Relaxed surfaces of Zr5Ge3O16 (I-4)

Miller indices refer to the conventional cell with roughly a = 7.0 Å, c = 21.1 Å. A slab's termination, or an adsorbate's site, needn't be the most stable one. Unless it was free, the lattice is the bulk crystal's, which may come from another functional.

A (001) slab (6 Ge, 32 O and 10 Zr atoms), relaxed in r2SCAN with the first 16 atoms held:
48
Lattice="7.0025 0 0 0 7.0025 0 0 0 24.8026" pbc="T T F"
Zr 1.795 1.694 11.086
Ge 5.281 1.786 11.098
Ge 1.721 5.217 11.098
Zr 5.207 5.309 11.086
O 5.004 0.263 11.936
O 1.998 6.739 11.936
O 5.454 3.296 12.034
O 1.548 3.706 12.034
O 3.095 1.796 12.801
O 3.908 5.206 12.801
O 0.309 1.539 12.859
O 6.693 5.464 12.859
Ge 0 0 13.732
Zr 3.501 0 13.701
Zr 3.501 3.501 13.732
Zr 0 3.501 13.763
O 6.891 1.715 7.457
O 0.112 5.287 7.457
O 3.663 1.626 7.629
O 3.34 5.376 7.629
Ge 3.501 0 8.344
Zr 0 3.501 8.344
Zr 0 0 8.475
Zr 3.501 3.501 8.571
O 1.952 0.264 9.253
O 1.675 3.147 9.331
O 5.327 3.856 9.331
O 5.051 6.738 9.253
O 6.796 1.587 10.196
O 0.207 5.415 10.196
O 3.729 2.063 10.293
O 3.273 4.94 10.293
O 5.442 0.334 14.545
O 1.561 6.669 14.545
O 5.231 3.077 14.621
O 1.772 3.925 14.621
O 3.289 1.647 15.508
O 3.714 5.355 15.508
O 0.254 1.943 15.658
O 6.749 5.06 15.658
Zr 5.294 1.74 16.303
Zr 1.709 5.263 16.303
Ge 1.797 1.776 16.535
Ge 5.205 5.227 16.535
O 1.739 0.137 17.229
O 1.897 3.41 17.249
O 5.106 3.592 17.249
O 5.263 6.866 17.229

A (100) slab (18 Ge, 96 O and 30 Zr atoms), relaxed in r2SCAN with the first 72 atoms held:
144
Lattice="7.0025 0 0 0 21.1166 0 0 0 25.9271" pbc="T T F"
O 0.253 3.488 10.931
O 3.706 8.861 11.011
O 6.693 11.431 11.001
O 3.18 16.686 11.008
O 3.764 19.32 10.965
O 0.221 14.129 11.051
O 6.596 0.931 11.167
Ge 1.78 2.634 11.178
O 3.099 6.232 11.159
Ge 5.217 7.924 11.184
Ge 1.721 13.192 11.248
Zr 5.207 13.204 11.156
Zr 1.807 18.471 11.168
Ge 5.287 18.483 11.242
Zr 5.297 2.645 11.27
Zr 1.694 7.913 11.258
O 3.908 11.489 11.259
O 0.402 16.79 11.267
O 3.811 0.873 11.425
O 3.28 3.571 11.375
O 0.322 6.128 11.418
O 6.797 19.419 11.415
O 6.739 8.762 11.461
O 3.248 14.046 11.495
O 5.457 4.431 12.642
O 1.796 9.627 12.557
O 5.305 14.885 12.561
O 1.503 1.796 12.7
O 4.97 7.07 12.711
O 5.09 17.546 12.743
O 1.962 20.244 12.654
O 1.548 12.256 12.759
Zr 0 0.031 12.964
Ge 3.501 0 12.964
Ge 0 5.279 12.964
Zr 3.501 5.352 12.964
Zr 0 10.527 12.964
Zr 3.501 10.558 12.964
Zr 0 15.837 12.964
Zr 3.501 15.765 12.964
O 5.5 1.796 13.227
O 2.033 7.07 13.217
O 5.454 12.256 13.169
O 1.913 17.546 13.185
O 1.545 4.431 13.285
O 5.04 20.244 13.273
O 5.206 9.627 13.37
O 1.697 14.885 13.366
O 3.754 14.046 14.432
O 3.192 0.873 14.503
O 6.681 6.128 14.509
O 0.263 8.762 14.466
O 0.205 19.419 14.512
O 3.722 3.571 14.552
Zr 1.706 2.645 14.657
Ge 5.223 2.634 14.749
Ge 1.786 7.924 14.743
Zr 5.309 7.913 14.67
O 3.095 11.489 14.669
Ge 5.281 13.192 14.679
O 6.6 16.79 14.661
Ge 1.716 18.483 14.685
O 0.406 0.931 14.76
O 3.904 6.232 14.768
Zr 1.795 13.204 14.771
Zr 5.195 18.471 14.759
O 3.296 8.861 14.917
O 0.309 11.431 14.926
O 6.781 14.129 14.876
O 3.823 16.686 14.919
O 6.749 3.488 14.996
O 3.238 19.32 14.962
O 3.804 3.895 7.449
O 0.176 19.518 7.487
O 0.316 1.401 7.641
O 6.522 16.705 7.61
O 3.175 1.131 7.661
O 3.307 19.444 7.672
O 6.795 4.033 7.778
Zr 1.907 2.561 7.853
Zr 5.253 18.187 7.903
O 3.779 16.846 8.066
Ge 1.694 18.972 8.083
Ge 5.251 3.292 8.187
O 5.496 9.845 8.99
O 5.298 20.27 8.974
O 1.949 4.265 9.15
O 1.932 15.045 9.142
Zr 6.944 0.218 9.189
O 5.18 1.845 9.235
O 1.622 6.761 9.24
O 4.74 12.484 9.202
O 1.459 17.708 9.249
Zr 3.557 0.044 9.345
Zr 3.415 5.669 9.336
Zr 3.58 11.022 9.418
Zr 0.086 15.93 9.39
Zr 0.169 5.249 9.547
Ge 3.494 15.798 9.45
O 1.503 9.487 9.608
O 1.689 20.211 9.57
O 1.887 1.656 9.736
O 5.143 4.351 9.71
O 5.3 6.873 9.728
Ge 6.957 10.237 9.765
O 1.915 12.148 9.809
O 5.097 15.014 9.755
O 5.635 17.652 9.761
O 5.088 12.148 16.118
O 5.116 1.656 16.192
O 1.859 4.351 16.217
O 1.703 6.873 16.199
Ge 0.045 10.237 16.163
O 1.906 15.014 16.172
O 1.367 17.652 16.166
O 5.499 9.487 16.319
Zr 6.834 5.249 16.38
O 5.313 20.211 16.357
Zr 3.422 11.022 16.509
Ge 3.509 15.798 16.477
Zr 6.917 15.93 16.537
Zr 3.445 0.044 16.582
Zr 3.587 5.669 16.591
Zr 0.058 0.218 16.738
O 1.822 1.845 16.692
O 5.38 6.761 16.687
O 2.262 12.484 16.725
O 5.543 17.708 16.678
O 5.054 4.265 16.777
O 5.07 15.045 16.785
O 1.506 9.845 16.937
O 1.705 20.27 16.954
Ge 1.752 3.292 17.74
Ge 5.309 18.972 17.844
O 3.223 16.846 17.861
Zr 1.75 18.187 18.024
Zr 5.096 2.561 18.074
O 0.207 4.033 18.149
O 3.828 1.131 18.266
O 6.686 1.401 18.286
O 0.481 16.705 18.317
O 3.696 19.444 18.255
O 6.827 19.518 18.44
O 3.198 3.895 18.478

A (001) slab (6 Ge, 32 O and 10 Zr atoms), relaxed in r2SCAN with the first 16 atoms held:
48
Lattice="7.0025 0 0 0 7.0025 0 0 0 24.7919" pbc="T T F"
Zr 5.195 1.706 11.077
Ge 1.716 1.78 11.065
Ge 5.287 5.223 11.065
Zr 1.807 5.297 11.077
O 1.469 0.253 11.919
O 5.534 6.749 11.919
O 1.913 3.28 12.002
O 5.09 3.722 12.002
O 6.6 1.804 12.758
O 0.402 5.198 12.758
O 3.823 1.545 12.862
O 3.18 5.457 12.862
Zr 0 0 13.638
Ge 3.501 0 13.71
Zr 0 3.501 13.71
Zr 3.501 3.501 13.783
O 0.108 1.78 7.434
O 6.894 5.223 7.434
O 3.344 1.873 7.606
O 3.659 5.13 7.606
Zr 0 0 8.318
Ge 3.501 3.501 8.336
Zr 3.501 0 8.527
Zr 0 3.501 8.464
O 5.043 3.25 9.25
O 1.96 3.752 9.25
O 5.317 0.357 9.295
O 1.686 6.646 9.295
O 0.192 1.954 10.161
O 6.81 5.049 10.161
O 3.263 1.475 10.278
O 3.74 5.528 10.278
O 1.943 0.337 14.52
O 5.06 6.666 14.52
O 1.729 3.078 14.605
O 5.274 3.924 14.605
O 6.787 1.656 15.482
O 0.215 5.347 15.482
O 3.752 1.955 15.641
O 3.25 5.047 15.641
Zr 1.784 1.726 16.281
Zr 5.218 5.276 16.281
Ge 5.3 1.79 16.513
Ge 1.702 5.213 16.513
O 5.242 0.149 17.204
O 5.402 3.423 17.229
O 1.6 3.58 17.229
O 1.761 6.853 17.204

A (103) slab (18 Ge, 96 O and 30 Zr atoms), relaxed in r2SCAN with the first 72 atoms held:
144
Lattice="7.0025 0 0 -3.5013 14.8932 0 0 0 30.8971" pbc="T T F"
O 0.263 7.621 11.848
O 1.589 5.11 11.857
Zr 0 9.932 12.028
Zr 3.501 9.954 12.05
O 5.414 4.798 12.17
O 3.296 7.374 12.237
O 5.457 0.899 12.464
Zr -1.795 13.105 12.634
O 3.099 3.221 12.684
Ge 1.721 13.032 12.691
O 0.322 2.965 12.794
O 1.545 0.445 12.921
O 1.548 11.303 13.102
O 0.221 13.835 13.212
Ge 0 1.273 13.291
Zr 3.501 1.325 13.342
O -1.548 11.013 13.392
O 3.248 13.463 13.468
O -1.539 7.085 13.697
Zr 1.694 4.343 13.939
Ge 5.217 4.404 13.895
O 3.095 9.412 13.915
O 1.539 6.648 14.136
O 0.309 9.189 14.056
O 4.97 2.722 14.375
O 3.706 5.19 14.432
Ge 0 7.485 14.532
Zr 3.501 7.507 14.554
O 2.033 2.365 14.734
O -0.263 4.802 14.682
O -1.697 13.306 14.816
O 6.681 0.785 14.985
Ge -1.721 10.612 15.124
O 3.904 0.676 15.242
Zr 1.795 10.555 15.197
O 1.697 12.738 15.386
O -1.998 8.944 15.612
O 3.754 11.391 15.551
Zr 3.501 13.646 15.722
Zr 0 13.697 15.773
O -0.221 11.137 15.924
O 1.998 8.573 15.985
O 1.796 4.642 16.069
O -0.309 7.018 16.238
Ge 1.786 1.893 16.418
Zr 5.309 1.937 16.358
O 3.908 6.878 16.462
O 5.206 4.069 16.646
O 1.589 0.171 16.821
O 0.263 2.682 16.813
Zr 0 4.994 16.992
Zr 3.501 5.016 17.014
O 1.913 14.752 17.135
O 3.296 2.435 17.201
O 1.956 10.853 17.429
Zr -1.795 8.166 17.598
O -0.402 13.176 17.648
Ge 1.721 8.093 17.655
O 3.823 12.919 17.758
O -1.956 10.399 17.885
O 1.548 6.364 18.066
O 0.221 8.896 18.177
Ge 3.501 11.228 18.255
Zr 0 11.279 18.306
O 5.454 6.075 18.357
O 3.248 8.524 18.433
O 5.464 2.146 18.661
O 3.095 4.473 18.879
Zr -1.807 14.298 18.903
Ge 1.716 14.358 18.859
O 0.309 4.25 19.021
O 1.539 1.71 19.1
O 5.021 5.997 7.546
O 2.694 8.335 7.621
O 1.206 5.876 7.681
O -0.353 8.258 8.06
Ge -0.393 6.379 8.205
Zr 3.13 6.524 8.305
O -1.604 12.271 8.724
O 2.871 14.332 8.841
Ge -1.699 9.197 9.042
Zr 1.662 9.36 8.965
O 1.458 11.717 8.964
O 3.795 10.193 9.168
O -0.027 14.393 9.379
Zr 3.518 12.546 9.536
O 4.636 7.696 9.603
Ge -0.077 12.503 9.552
O 1.936 3.502 9.772
O 1.894 7.412 9.8
O -0.32 9.958 9.805
O -0.432 5.657 9.914
O 5.4 2.785 10.112
Ge 2.058 0.465 10.246
Zr 5.473 0.539 10.195
O 3.768 5.564 10.184
O 0.547 1.425 10.294
Zr 0.213 3.692 10.704
Zr 3.63 3.69 10.786
O -2.208 13.892 10.775
O 3.393 1.319 11.011
O 1.824 9.664 11.041
O 1.997 13.51 11.022
O -0.292 12.05 11.294
Zr 5.263 6.809 11.383
O 3.895 11.784 11.447
Ge 1.783 6.827 11.462
O -1.789 9.006 11.701
O 1.48 12.669 19.343
O 3.704 0.22 19.41
Ge 0.012 2.555 19.432
Zr 3.532 2.588 19.576
O -1.461 12.267 19.71
O 3.22 14.74 19.677
O -1.725 8.352 19.751
O 3.239 10.801 19.921
Zr 1.759 5.627 20.138
Ge 5.244 5.704 20.136
O 0.492 10.531 20.155
O 1.675 7.779 20.503
O 5.055 4.028 20.665
O 3.721 6.473 20.686
Zr -0.112 8.752 20.745
Zr 3.406 8.861 20.676
O -0.258 6.339 20.843
O -1.691 14.508 20.98
O -0.209 2.059 21.107
O 2.113 3.767 21.108
O 4.07 1.78 21.347
Zr 1.856 11.811 21.314
Ge -1.658 11.77 21.434
O -1.677 9.978 21.703
O 1.761 13.94 21.78
Zr -0.019 0.131 21.879
O 2.252 9.928 22.014
O 3.828 12.525 21.979
Zr -0.042 14.891 21.958
O -0.179 12.459 22.136
Zr 5.484 2.947 22.621
Ge 1.986 3.024 22.787
O 1.912 1.202 22.91
O 5.81 1.113 23.253
O 0.379 3.603 23.263
O 3.6 3.43 23.411

A (101) slab (12 Ge, 64 O and 20 Zr atoms), relaxed in r2SCAN with the first 38 atoms held:
96
Lattice="7.0025 0 0 -3.5013 11.1237 0 0 0 28.4776" pbc="T T F"
O 3.904 4.245 11.742
O 1.548 10.595 11.731
O -1.548 10.466 12.121
Zr -1.694 5.872 12.178
Ge 1.786 5.859 12.252
O 0.263 6.742 12.253
O 1.804 2.029 12.372
O 3.296 6.694 12.711
Zr 0 2.738 13.03
O 5.198 1.776 13.135
Zr 3.501 2.807 13.053
O 3.095 9.267 13.303
O 1.589 4.498 13.381
O 0.309 9.13 13.529
O 5.414 4.359 13.801
Ge -1.721 10.88 13.849
O 0.253 0.644 13.884
Zr 1.795 10.862 13.94
O -1.539 7.087 14.147
O 3.28 0.583 14.331
O 1.539 6.892 14.734
Ge 0 7.818 14.715
Zr 3.501 7.847 14.725
O 3.099 3.177 14.964
O -1.998 9.605 15.031
O 0.322 2.996 15.177
Ge 5.217 4.776 15.52
O 1.998 9.44 15.53
Zr 1.694 4.741 15.586
O 3.706 5.719 15.65
O 5.457 1.001 15.804
O -0.263 5.484 16.046
O 1.545 0.798 16.415
Ge 0 1.705 16.377
Zr 3.501 1.774 16.4
O -0.309 8.161 16.45
O 4.97 3.484 16.7
O 3.908 8.136 16.713
O -1.583 9.671 7.305
O 1.523 8.999 7.662
O 3.013 5.315 8.22
Ge -0.093 9.472 8.159
Zr 3.531 10.247 8.171
O 1.065 0.779 8.454
O 0.259 5.28 8.745
O -0.373 7.708 8.726
O 5.375 0.204 8.831
Zr 1.703 6.657 8.838
O 3.645 7.986 8.834
O 5.4 3.224 9.215
Ge -1.908 7.215 9.337
O 1.571 3.056 9.732
Ge -0.047 3.863 9.724
Zr 3.531 4.019 9.683
O -0.4 10.19 9.788
O 4.939 5.687 10.094
O -3.103 10.256 10.14
Zr 1.651 0.923 10.334
Ge 5.204 0.859 10.423
O 3.679 1.731 10.614
O 2.152 5.602 10.561
O 1.642 8.191 10.561
O -0.29 1.567 11.033
O -1.808 7.916 11.113
Zr 3.306 8.902 11.375
O -0.307 4.243 11.495
Zr -0.004 9.035 11.476
Zr -1.761 9.803 17.079
O 0.177 10.733 17.142
O 2.007 3.329 17.213
Ge 1.729 9.909 17.175
O 1.829 6 17.483
O 3.26 10.594 17.789
O -0.32 2.103 18.067
Zr 0.049 6.746 18.136
O -1.763 5.778 18.284
Zr 3.511 6.814 18.304
O 1.58 8.519 18.256
O 3.912 1.971 18.38
Zr 5.278 3.702 18.769
O -1.636 8.46 18.791
Ge 1.799 3.684 18.954
O 0.238 4.514 19.099
O -1.587 11.023 19.152
O 3.338 4.496 19.317
Zr -0.13 0.715 19.589
O 1.564 10.813 19.695
Zr 3.597 1.052 20.035
O 1.729 2.25 20.057
O 0.396 7.244 20.061
O 3.173 7.491 20.125
Ge -1.715 9.519 20.212
Zr 1.627 8.73 20.299
O 5.398 2.149 20.378
O 3.72 10.053 20.83
O -0.278 9.82 21.144
